Relaxed surfaces of YNiAl2 (Cmcm)

Miller indices refer to the conventional cell with roughly a = 4.0 Å, b = 10.2 Å, c = 6.8 Å. A slab's termination, or an adsorbate's site, needn't be the most stable one. Unless it was free, the lattice is the bulk crystal's, which may come from another functional.

A (010) slab (12 Al, 6 Ni and 6 Y atoms), relaxed in PBEsol:
24
Lattice="4.0193 0 0 0 6.8092 0 0 0 29.285" pbc="T T F"
Y 0 5.107 7.82
Al 2.01 0.396 8.704
Al 2.01 3.009 8.704
Ni 0 1.702 9.205
Ni 2.01 5.107 9.927
Al 0 3.766 10.557
Al 0 6.448 10.557
Y 2.01 1.702 11.525
Y 2.01 5.107 12.712
Al 0 0.368 13.708
Al 0 3.036 13.708
Ni 2.01 1.702 14.297
Ni 0 5.107 14.988
Al 2.01 3.773 15.577
Al 2.01 6.441 15.577
Y 0 1.702 16.573
Y 0 5.107 17.76
Al 2.01 0.362 18.728
Al 2.01 3.043 18.728
Ni 0 1.702 19.358
Ni 2.01 5.107 20.08
Al 0 3.8 20.581
Al 0 6.413 20.581
Y 2.01 1.702 21.465

A (170) slab (32 Al, 16 Ni and 16 Y atoms), relaxed in PBEsol:
64
Lattice="6.8092 0 0 0 14.9541 0 0 0 26.411" pbc="T T F"
Y 1.702 14.661 7.886
Al 3.744 12.365 8.078
Al 6.47 12.365 8.078
Ni 5.107 10.372 8.23
Al 0.427 9.884 9.099
Al 2.978 9.884 9.099
Ni 5.107 14.133 9.11
Y 1.702 3.499 9.175
Y 5.107 7.705 9.223
Ni 1.702 12.043 9.178
Al 3.804 1.287 9.331
Al 6.41 1.287 9.331
Y 1.702 7.301 10.401
Al 0.356 13.712 10.43
Al 3.049 13.712 10.43
Ni 1.702 0.876 10.484
Ni 5.107 3.001 10.487
Al 3.79 5.077 10.651
Al 6.424 5.077 10.651
Y 5.107 11.463 10.652
Al 0.353 2.572 11.756
Al 3.052 2.572 11.756
Ni 1.702 4.672 11.835
Ni 5.107 6.822 11.8
Y 1.702 11.117 11.789
Y 5.107 0.333 11.986
Al 3.766 8.886 11.966
Al 6.447 8.886 11.966
Al 0.358 6.383 13.067
Al 3.046 6.383 13.067
Y 1.702 14.911 13.078
Ni 1.702 8.475 13.187
Ni 5.107 10.6 13.224
Y 5.107 4.165 13.333
Al 3.763 12.692 13.344
Al 6.451 12.692 13.344
Y 1.702 3.789 14.425
Al 0.362 10.19 14.445
Al 3.043 10.19 14.445
Y 5.107 7.959 14.622
Ni 1.702 12.253 14.611
Ni 5.107 14.403 14.576
Al 3.757 1.549 14.655
Al 6.456 1.549 14.655
Y 1.702 7.613 15.76
Al 0.386 13.998 15.76
Al 3.019 13.998 15.76
Ni 1.702 1.121 15.924
Ni 5.107 3.245 15.927
Al 3.76 5.363 15.981
Al 6.454 5.363 15.981
Y 5.107 11.775 16.01
Al 0.399 2.834 17.08
Al 3.005 2.834 17.08
Y 5.107 0.622 17.236
Ni 5.107 7.033 17.233
Y 1.702 11.371 17.188
Ni 1.702 4.942 17.302
Al 3.832 9.192 17.312
Al 6.382 9.192 17.312
Ni 1.702 8.703 18.181
Al 0.34 6.71 18.333
Al 3.065 6.71 18.333
Y 5.107 4.415 18.525

A (041) slab (20 Al, 10 Ni and 10 Y atoms), relaxed in PBEsol:
40
Lattice="4.0193 0 0 2.0097 14.5323 0 0 0 26.2984" pbc="T T F"
Al 2.01 13.495 7.877
Ni 4.019 1.36 8.332
Al 2.01 2.733 8.268
Y 4.019 4.953 8.416
Y 4.019 8.717 8.463
Al 2.01 10.98 8.666
Ni 4.019 12.343 8.746
Al 2.01 0.226 9.131
Al 2.01 6.965 9.945
Ni 2.01 9.359 10.495
Al 4.019 10.841 10.683
Y 4.019 2.188 10.787
Al 2.01 4.473 10.899
Y 2.01 13.138 10.879
Ni 4.019 5.914 10.982
Al 4.019 8.299 11.502
Al 2.01 0.572 12.421
Ni 2.01 2.979 12.85
Al 4.019 4.441 12.942
Y 2.01 6.702 13.136
Y 2.01 10.301 13.163
Al 4.019 12.561 13.356
Ni 2.01 14.024 13.448
Al 4.019 1.899 13.877
Al 4.019 8.704 14.796
Ni 4.019 11.089 15.317
Y 2.01 3.864 15.419
Al 2.01 12.53 15.4
Y 2.01 0.282 15.511
Al 4.019 6.162 15.616
Ni 2.01 7.644 15.803
Al 2.01 10.038 16.354
Al 4.019 2.244 17.167
Ni 4.019 4.66 17.552
Al 2.01 6.023 17.632
Y 4.019 8.286 17.835
Y 4.019 12.049 17.882
Ni 2.01 1.11 17.967
Al 2.01 14.27 18.03
Al 2.01 3.508 18.422

A (130) slab (16 Al, 8 Ni and 8 Y atoms), relaxed in PBEsol:
32
Lattice="6.8092 0 0 0 7.8788 0 0 0 24.8921" pbc="T T F"
Ni 5.107 6.317 8.032
Y 5.107 3.431 8.118
Al 3.711 0.379 8.539
Al 6.502 0.379 8.539
Al 0.414 5.532 8.718
Al 2.99 5.532 8.718
Y 1.702 2.666 9.065
Ni 1.702 7.478 9.563
Ni 5.107 1.676 10.177
Y 5.107 6.517 10.698
Al 3.769 3.592 11.059
Al 6.445 3.592 11.059
Al 0.369 0.841 11.222
Al 3.036 0.841 11.222
Y 1.702 5.755 11.675
Ni 1.702 2.753 12.071
Ni 5.107 4.746 12.821
Y 5.107 1.744 13.217
Al 3.774 6.659 13.67
Al 6.44 6.659 13.67
Al 0.364 3.908 13.833
Al 3.041 3.908 13.833
Y 1.702 0.982 14.195
Ni 1.702 5.823 14.715
Ni 5.107 0.022 15.329
Y 5.107 4.833 15.828
Al 3.819 1.967 16.174
Al 6.395 1.967 16.174
Al 0.307 7.12 16.353
Al 3.098 7.12 16.353
Y 1.702 4.068 16.774
Ni 1.702 1.183 16.86
